Relaxed structures from a DFT study of EtOH adsorbed on hydroxylated α-Al2O3(0001), with 15.3 bridging OH per nm²

They can include metastable forms and reference structures, such as a clean host or a free molecule. Learned potentials proposed many of the starting structures, and made any amorphous part.

A slab (Al49C2H27O85), relaxed in r2SCAN+rVV10 with the first 35 atoms held:
163
Lattice="12.5758 0 0 -6.2879 10.891 0 0 0 28" pbc="T T F"
Al 0.001 0 5
Al 8.085 1.556 5
Al 3.594 3.112 5
Al -0.897 4.668 5
Al 7.187 6.224 5
Al 2.696 7.78 5
Al -1.796 9.335 5
O 11.002 0.59 5.137
O 1.299 1.069 5.137
O 3.871 1.453 5.137
O 6.511 2.146 5.137
O 9.383 2.625 5.137
O -0.621 3.009 5.137
O 2.019 3.702 5.137
O 4.892 4.181 5.137
O 7.464 4.565 5.137
O -2.472 5.258 5.137
O 0.401 5.737 5.137
O 2.972 6.121 5.137
O 5.612 6.814 5.137
O -4.091 7.293 5.137
O -1.519 7.677 5.137
O 1.121 8.369 5.137
O 3.994 8.848 5.137
O 6.565 9.233 5.137
O -3.37 9.925 5.137
O -0.498 10.404 5.137
O 2.074 10.789 5.137
Al 5.391 1.038 6.002
Al 0.899 2.594 6.002
Al 8.984 4.149 6.002
Al 4.492 5.705 6.002
Al 0.001 7.261 6.002
Al -4.49 8.817 6.002
Al 3.594 10.373 6.002
Al 2.695 0.519 6.282
Al 10.78 2.075 6.281
Al 6.289 3.631 6.281
Al 1.798 5.187 6.281
Al -2.693 6.743 6.28
Al 5.389 8.299 6.281
Al 0.899 9.854 6.28
O 4.275 0.066 7.281
O 6.788 0.559 7.278
O 9.597 0.933 7.277
O -0.215 1.622 7.279
O 2.298 2.115 7.279
O 5.106 2.489 7.279
O 7.868 3.178 7.281
O 10.382 3.671 7.278
O 0.616 4.045 7.279
O 3.378 4.733 7.281
O 5.891 5.228 7.279
O 8.7 5.601 7.279
O -1.114 6.288 7.28
O 1.399 6.782 7.278
O 4.209 7.155 7.28
O 6.97 7.845 7.281
O -3.093 8.338 7.279
O -0.284 8.712 7.278
O 2.478 9.401 7.279
O 4.992 9.894 7.278
O -4.776 10.267 7.281
Al 7.188 6.223 8.146
Al -0.001 0.001 8.154
Al 8.086 1.554 8.151
Al 3.594 3.111 8.152
Al -0.895 4.666 8.151
Al 2.696 7.779 8.151
Al -1.795 9.334 8.151
Al 5.387 1.038 8.612
Al 0.897 2.592 8.613
Al 8.982 4.148 8.61
Al 4.489 5.708 8.614
Al -0.001 7.261 8.611
Al -4.496 8.82 8.611
Al 3.591 10.374 8.611
O 8.36 0.122 9.462
O 11.187 0.483 9.46
O 1.112 0.963 9.467
O 3.869 1.677 9.465
O 6.693 2.034 9.468
O 9.196 2.521 9.466
O -0.622 3.232 9.464
O 2.204 3.589 9.469
O 4.707 4.077 9.468
O 7.461 4.788 9.461
O -2.287 5.145 9.466
O 0.214 5.631 9.466
O 2.97 6.343 9.464
O 5.797 6.704 9.477
O 8.3 7.188 9.467
O -1.52 7.9 9.463
O 1.303 8.256 9.466
O 3.802 8.739 9.458
O 6.56 9.451 9.468
O -3.187 9.811 9.47
O -0.685 10.299 9.466
Al 2.695 0.518 10.389
Al 10.781 2.071 10.385
Al 6.288 3.628 10.388
Al 1.799 5.185 10.389
Al -2.687 6.74 10.381
Al 5.375 8.303 10.394
Al 0.901 9.851 10.385
Al 12.551 0.015 10.729
Al 8.062 1.576 10.722
Al 3.57 3.133 10.725
Al -0.918 4.685 10.722
Al 7.175 6.231 10.709
Al 2.674 7.797 10.723
Al -1.817 9.357 10.723
O 6.937 0.443 11.61
O 9.602 1.103 11.567
O -0.423 1.539 11.631
O 2.446 1.998 11.611
O 5.113 2.66 11.57
O 7.661 3.099 11.627
O -2.043 3.554 11.611
H 8.418 3.71 11.645
O 0.622 4.21 11.568
O 3.17 4.654 11.629
O 6.048 5.12 11.615
O 8.715 5.761 11.56
O -1.318 6.209 11.627
O 1.547 6.666 11.611
H -0.56 6.819 11.647
O 4.213 7.336 11.582
O 6.805 7.768 11.624
O -2.936 8.219 11.618
H 7.548 8.401 11.601
O -0.277 8.878 11.568
O 2.271 9.323 11.62
O 5.123 9.784 11.575
H 3.029 9.932 11.634
O -4.765 10.429 11.561
O -2.219 10.877 11.63
H 4.823 0.599 11.653
H 0.332 2.152 11.651
H 3.918 5.274 11.659
H 7.338 0.154 12.433
H 2.836 1.709 12.44
H -1.642 3.264 12.434
H 6.441 4.822 12.439
H 1.941 6.389 12.441
H -2.511 7.916 12.424
H 9.768 1.361 12.474
H 5.277 2.917 12.477
H 0.793 4.467 12.473
H 8.899 5.999 12.468
H 4.324 7.59 12.504
H -0.104 9.137 12.472
H 5.291 9.569 12.502
H -4.615 10.669 12.475
H 6.209 7.95 13.148
O 5.644 8.25 13.91
H -4.35 9.12 14.075
H -5.457 10.387 14.645
C -5.023 9.412 14.886
C 6.452 8.381 15.068
H 6.887 7.409 15.339
H -4.431 9.517 15.798
H 5.786 8.675 15.882

A slab (Al49C2H27O85), relaxed in r2SCAN+rVV10 with the first 35 atoms held:
163
Lattice="12.5758 0 0 -6.2879 10.891 0 0 0 28" pbc="T T F"
Al 0.001 0 5
Al 8.085 1.556 5
Al 3.594 3.112 5
Al -0.897 4.668 5
Al 7.187 6.224 5
Al 2.696 7.78 5
Al -1.796 9.335 5
O 11.002 0.59 5.137
O 1.299 1.069 5.137
O 3.871 1.453 5.137
O 6.511 2.146 5.137
O 9.383 2.625 5.137
O -0.621 3.009 5.137
O 2.019 3.702 5.137
O 4.892 4.181 5.137
O 7.464 4.565 5.137
O -2.472 5.258 5.137
O 0.401 5.737 5.137
O 2.972 6.121 5.137
O 5.612 6.814 5.137
O -4.091 7.293 5.137
O -1.519 7.677 5.137
O 1.121 8.369 5.137
O 3.994 8.848 5.137
O 6.565 9.233 5.137
O -3.37 9.925 5.137
O -0.498 10.404 5.137
O 2.074 10.789 5.137
Al 5.391 1.038 6.002
Al 0.899 2.594 6.002
Al 8.984 4.149 6.002
Al 4.492 5.705 6.002
Al 0.001 7.261 6.002
Al -4.49 8.817 6.002
Al 3.594 10.373 6.002
Al 2.696 0.519 6.281
Al 10.78 2.075 6.281
Al 6.29 3.631 6.28
Al 1.797 5.188 6.281
Al -2.694 6.742 6.28
Al 5.39 8.299 6.282
Al 0.899 9.854 6.28
O 4.276 0.066 7.281
O 6.789 0.559 7.278
O 9.599 0.933 7.279
O -0.215 1.621 7.281
O 2.298 2.116 7.279
O 5.107 2.489 7.278
O 7.869 3.177 7.28
O 10.382 3.671 7.277
O 0.616 4.044 7.279
O 3.376 4.733 7.282
O 5.89 5.227 7.278
O 8.699 5.601 7.278
O -1.115 6.289 7.278
O 1.4 6.783 7.278
O 4.206 7.155 7.282
O 6.969 7.845 7.281
O -3.093 8.339 7.278
O -0.284 8.713 7.278
O 2.48 9.401 7.28
O 4.992 9.894 7.279
O -4.775 10.269 7.28
Al 3.595 3.111 8.146
Al 8.088 1.554 8.151
Al -0.897 4.667 8.151
Al 7.187 6.222 8.15
Al 2.694 7.779 8.155
Al -1.795 9.333 8.15
Al -6.287 10.89 8.152
Al 5.391 1.036 8.609
Al 0.895 2.596 8.613
Al 8.982 4.149 8.61
Al 4.487 5.708 8.612
Al -0.002 7.263 8.611
Al -4.495 8.818 8.612
Al 3.592 10.371 8.613
O 8.361 0.12 9.464
O 11.187 0.478 9.47
O 1.114 0.967 9.468
O 3.87 1.675 9.461
O 6.697 2.033 9.465
O 9.197 2.52 9.466
O -0.623 3.231 9.463
O 2.205 3.589 9.476
O 4.707 4.075 9.465
O 7.462 4.789 9.461
O -2.29 5.144 9.465
O 0.21 5.63 9.457
O 2.966 6.339 9.471
O 5.795 6.701 9.469
O 8.298 7.188 9.465
O -1.522 7.901 9.462
O 1.306 8.259 9.463
O 3.807 8.741 9.469
O 6.564 9.457 9.466
O -3.187 9.814 9.468
O -0.684 10.3 9.466
Al 2.695 0.516 10.384
Al 10.781 2.075 10.389
Al 6.297 3.629 10.381
Al 1.782 5.186 10.39
Al -2.694 6.74 10.385
Al 5.391 8.297 10.391
Al 0.901 9.85 10.387
Al 12.554 0.022 10.725
Al 8.065 1.574 10.722
Al 3.584 3.12 10.709
Al -0.919 4.687 10.723
Al 7.165 6.245 10.722
Al 2.673 7.794 10.73
Al -1.82 9.354 10.722
O 6.939 0.443 11.611
H 4.83 0.594 11.643
O 9.605 1.099 11.569
O -0.421 1.545 11.63
O 2.463 2.005 11.623
O 5.124 2.649 11.559
O 7.664 3.097 11.626
O -2.046 3.556 11.61
H 8.418 3.71 11.65
O 0.617 4.226 11.575
O 3.204 4.653 11.624
O 6.039 5.11 11.607
H 3.948 5.284 11.625
O 8.705 5.766 11.566
O -1.324 6.212 11.62
O 1.531 6.67 11.584
H -0.57 6.826 11.634
O 4.217 7.317 11.567
O 6.764 7.765 11.629
O -2.946 8.223 11.608
O -0.279 8.881 11.569
O 2.271 9.318 11.63
O 5.141 9.779 11.611
O -4.766 10.441 11.57
O -2.218 10.879 11.627
H 0.324 2.169 11.652
H 7.519 8.377 11.652
H 3.025 9.93 11.654
H 7.336 0.155 12.436
H 2.887 1.679 12.422
H -1.65 3.281 12.44
H 6.429 4.829 12.437
H -2.551 7.936 12.435
H 5.526 9.492 12.442
H 9.773 1.359 12.474
H 5.322 2.886 12.464
H 0.765 4.522 12.484
H 8.878 6.018 12.472
H 1.704 6.467 12.507
H 4.376 7.543 12.482
H -0.116 9.141 12.475
H -4.603 10.699 12.477
H 2.568 4.64 13.168
H 1.282 2.854 14.034
O 1.986 4.805 13.955
H 3.78 2.774 14.225
C 1.825 3.58 14.658
C 3.155 2.997 15.094
H 1.202 3.801 15.528
H 3.012 2.067 15.651
H 3.697 3.702 15.726

A slab (Al49C2H27O85), relaxed in r2SCAN+rVV10 with the first 35 atoms held:
163
Lattice="12.5758 0 0 -6.2879 10.891 0 0 0 28" pbc="T T F"
Al 0.001 0 5
Al 8.085 1.556 5
Al 3.594 3.112 5
Al -0.897 4.668 5
Al 7.187 6.224 5
Al 2.696 7.78 5
Al -1.796 9.335 5
O 11.002 0.59 5.137
O 1.299 1.069 5.137
O 3.871 1.453 5.137
O 6.511 2.146 5.137
O 9.383 2.625 5.137
O -0.621 3.009 5.137
O 2.019 3.702 5.137
O 4.892 4.181 5.137
O 7.464 4.565 5.137
O -2.472 5.258 5.137
O 0.401 5.737 5.137
O 2.972 6.121 5.137
O 5.612 6.814 5.137
O -4.091 7.293 5.137
O -1.519 7.677 5.137
O 1.121 8.369 5.137
O 3.994 8.848 5.137
O 6.565 9.233 5.137
O -3.37 9.925 5.137
O -0.498 10.404 5.137
O 2.074 10.789 5.137
Al 5.391 1.038 6.002
Al 0.899 2.594 6.002
Al 8.984 4.149 6.002
Al 4.492 5.705 6.002
Al 0.001 7.261 6.002
Al -4.49 8.817 6.002
Al 3.594 10.373 6.002
Al 2.696 0.519 6.281
Al 10.781 2.075 6.28
Al 6.288 3.632 6.281
Al 1.798 5.187 6.28
Al -2.694 6.743 6.282
Al 5.391 8.298 6.281
Al 0.899 9.854 6.28
O 4.276 0.065 7.28
O 6.79 0.56 7.279
O 9.598 0.933 7.278
O -0.216 1.621 7.28
O 2.298 2.115 7.277
O 5.108 2.488 7.279
O 7.868 3.177 7.281
O 10.381 3.67 7.278
O 0.614 4.045 7.277
O 3.376 4.734 7.278
O 5.891 5.227 7.277
O 8.698 5.6 7.281
O -1.115 6.289 7.28
O 1.398 6.783 7.278
O 4.208 7.157 7.277
O 6.971 7.845 7.28
O -3.092 8.338 7.278
O -0.283 8.713 7.279
O 2.479 9.401 7.28
O 4.993 9.894 7.278
O -4.773 10.268 7.278
Al 8.087 1.555 8.145
Al 3.594 3.111 8.15
Al -0.897 4.666 8.149
Al 2.696 7.777 8.149
Al -6.284 10.889 8.15
Al 7.185 6.223 8.153
Al -1.795 9.334 8.151
Al 5.387 1.04 8.612
Al 0.898 2.594 8.61
Al 8.979 4.152 8.611
Al 4.489 5.707 8.61
Al -0.003 7.262 8.611
Al -4.492 8.815 8.612
Al 3.594 10.371 8.609
O 8.361 0.119 9.46
O 11.188 0.477 9.464
O 1.113 0.964 9.464
O 3.868 1.675 9.461
O 6.697 2.034 9.476
O 9.199 2.519 9.464
O -0.622 3.233 9.46
O 2.202 3.588 9.464
O 4.701 4.074 9.455
O 7.457 4.783 9.469
O -2.288 5.145 9.467
O 0.214 5.631 9.463
O 2.97 6.345 9.46
O 5.798 6.705 9.46
O 8.299 7.185 9.467
O -1.52 7.901 9.464
O 1.304 8.258 9.467
O 3.807 8.744 9.464
O 6.565 9.455 9.462
O -3.185 9.813 9.467
O -0.682 10.302 9.467
Al 2.696 0.518 10.386
Al 10.789 2.074 10.381
Al 6.274 3.632 10.39
Al 1.798 5.183 10.383
Al -2.693 6.741 10.391
Al 5.393 8.294 10.384
Al 0.899 9.851 10.383
Al 12.556 0.018 10.721
Al 8.076 1.564 10.707
Al 3.573 3.13 10.722
Al -0.918 4.689 10.72
Al 7.164 6.239 10.729
Al 2.673 7.797 10.72
Al -1.818 9.356 10.722
O 6.958 0.449 11.626
H 4.814 0.618 11.637
O 9.615 1.094 11.559
O -0.419 1.542 11.625
O 2.448 1.999 11.61
H 0.336 2.154 11.648
O 5.112 2.669 11.573
O 7.699 3.098 11.623
O -2.044 3.554 11.606
H 8.443 3.73 11.617
O 0.622 4.21 11.564
O 3.169 4.656 11.618
O 6.022 5.116 11.578
H 3.924 5.269 11.631
O 8.709 5.76 11.563
O -1.319 6.209 11.627
O 1.546 6.667 11.607
O 4.213 7.325 11.566
O 6.763 7.763 11.628
O -2.943 8.224 11.608
O -0.275 8.886 11.569
O 2.276 9.323 11.625
O 5.143 9.778 11.609
H 3.037 9.928 11.639
O -4.766 10.434 11.566
O -2.216 10.881 11.624
H -0.564 6.822 11.651
H 7.518 8.375 11.651
H 7.392 0.124 12.419
H 2.848 1.721 12.438
H -1.649 3.271 12.434
H 1.942 6.379 12.433
H -2.561 7.938 12.441
H 5.541 9.489 12.433
H 9.803 1.332 12.466
H 5.257 2.948 12.487
H 0.794 4.463 12.47
H 6.175 4.928 12.508
H 8.864 5.979 12.482
H 4.378 7.583 12.473
H -0.114 9.146 12.476
H -4.598 10.694 12.471
H 7.069 3.184 13.135
H 5.463 0.912 13.859
O 6.514 3.433 13.921
C 5.461 1.429 14.82
H 7.57 1.895 14.817
H 4.508 1.955 14.922
C 6.609 2.418 14.912
H 5.524 0.685 15.618
H 6.607 2.91 15.888

A slab (Al49C2H27O85), relaxed in r2SCAN+rVV10 with the first 35 atoms held:
163
Lattice="12.5758 0 0 -6.2879 10.891 0 0 0 28" pbc="T T F"
Al 0.001 0 5
Al 8.085 1.556 5
Al 3.594 3.112 5
Al -0.897 4.668 5
Al 7.187 6.224 5
Al 2.696 7.78 5
Al -1.796 9.335 5
O 11.002 0.59 5.137
O 1.299 1.069 5.137
O 3.871 1.453 5.137
O 6.511 2.146 5.137
O 9.383 2.625 5.137
O -0.621 3.009 5.137
O 2.019 3.702 5.137
O 4.892 4.181 5.137
O 7.464 4.565 5.137
O -2.472 5.258 5.137
O 0.401 5.737 5.137
O 2.972 6.121 5.137
O 5.612 6.814 5.137
O -4.091 7.293 5.137
O -1.519 7.677 5.137
O 1.121 8.369 5.137
O 3.994 8.848 5.137
O 6.565 9.233 5.137
O -3.37 9.925 5.137
O -0.498 10.404 5.137
O 2.074 10.789 5.137
Al 5.391 1.038 6.002
Al 0.899 2.594 6.002
Al 8.984 4.149 6.002
Al 4.492 5.705 6.002
Al 0.001 7.261 6.002
Al -4.49 8.817 6.002
Al 3.594 10.373 6.002
Al 2.696 0.519 6.281
Al 10.78 2.075 6.281
Al 6.289 3.631 6.28
Al 1.796 5.188 6.281
Al -2.694 6.743 6.281
Al 5.39 8.299 6.282
Al 0.899 9.854 6.281
O 4.275 0.066 7.281
O 6.789 0.559 7.278
O 9.598 0.933 7.279
O -0.216 1.621 7.282
O 2.297 2.116 7.279
O 5.107 2.489 7.278
O 7.869 3.177 7.281
O 10.382 3.67 7.278
O 0.616 4.044 7.279
O 3.376 4.733 7.281
O 5.89 5.227 7.278
O 8.699 5.6 7.278
O -1.115 6.289 7.278
O 1.4 6.782 7.278
O 4.207 7.156 7.281
O 6.969 7.845 7.281
O -3.093 8.339 7.278
O -0.284 8.713 7.277
O 2.48 9.401 7.279
O 4.993 9.894 7.279
O -4.775 10.268 7.279
Al 3.595 3.111 8.146
Al 0.002 -0.001 8.152
Al 8.087 1.554 8.151
Al -0.897 4.667 8.15
Al 7.188 6.222 8.151
Al 2.695 7.78 8.153
Al -1.795 9.333 8.151
Al 5.389 1.036 8.61
Al 0.896 2.595 8.614
Al 8.982 4.149 8.611
Al 4.488 5.707 8.61
Al -0.002 7.263 8.611
Al -4.494 8.817 8.612
Al 3.592 10.372 8.613
O 8.361 0.12 9.464
O 11.186 0.477 9.47
O 1.113 0.965 9.468
O 3.867 1.675 9.46
O 6.696 2.033 9.466
O 9.198 2.519 9.467
O -0.621 3.231 9.467
O 2.202 3.593 9.478
O 4.707 4.075 9.465
O 7.462 4.788 9.463
O -2.29 5.144 9.466
O 0.209 5.627 9.456
O 2.97 6.34 9.467
O 5.795 6.7 9.47
O 8.298 7.187 9.466
O -1.521 7.901 9.462
O 1.307 8.262 9.46
O 3.807 8.742 9.469
O 6.564 9.456 9.465
O -3.188 9.813 9.468
O -0.685 10.3 9.466
Al 2.694 0.515 10.389
Al 10.782 2.073 10.39
Al 6.295 3.628 10.383
Al 1.784 5.193 10.39
Al -2.692 6.739 10.386
Al 5.39 8.297 10.389
Al 0.9 9.851 10.386
Al 12.553 0.021 10.725
Al 8.065 1.574 10.723
Al 3.58 3.118 10.709
Al -0.919 4.685 10.721
Al 7.166 6.244 10.723
Al 2.669 7.794 10.728
Al -1.82 9.355 10.722
O 6.939 0.443 11.61
H 4.823 0.599 11.647
O 9.605 1.098 11.569
O -0.423 1.541 11.63
O 2.451 2.007 11.612
O 5.12 2.649 11.56
O 7.663 3.097 11.627
O -2.045 3.555 11.611
H 8.419 3.709 11.649
O 0.62 4.231 11.593
O 3.213 4.656 11.62
O 6.041 5.109 11.612
H 3.962 5.281 11.595
O 8.706 5.765 11.567
O -1.321 6.211 11.62
O 1.527 6.672 11.57
H -0.564 6.822 11.632
O 4.215 7.318 11.569
O 6.763 7.764 11.63
O -2.944 8.222 11.609
O -0.278 8.882 11.568
O 2.272 9.318 11.632
O 5.141 9.777 11.612
O -4.769 10.438 11.57
O -2.221 10.877 11.627
H 0.327 2.159 11.664
H 7.517 8.377 11.652
H 3.026 9.932 11.652
H 7.335 0.156 12.437
H 2.835 1.72 12.444
H -1.652 3.278 12.442
H 6.445 4.816 12.432
H -2.546 7.935 12.435
H 5.533 9.493 12.441
H 9.775 1.354 12.475
H 5.301 2.881 12.469
H 0.71 4.538 12.499
H 8.878 6.019 12.473
H 1.707 6.432 12.491
H 4.372 7.582 12.475
H -0.114 9.136 12.475
H -4.602 10.691 12.478
H 2.655 4.875 13.152
O 2.196 5.274 13.937
H 2.597 7.956 14.037
H 4.13 5.969 14.174
C 3.17 5.973 14.707
C 2.714 7.395 14.969
H 1.75 7.389 15.481
H 3.432 7.92 15.603
H 3.323 5.446 15.656
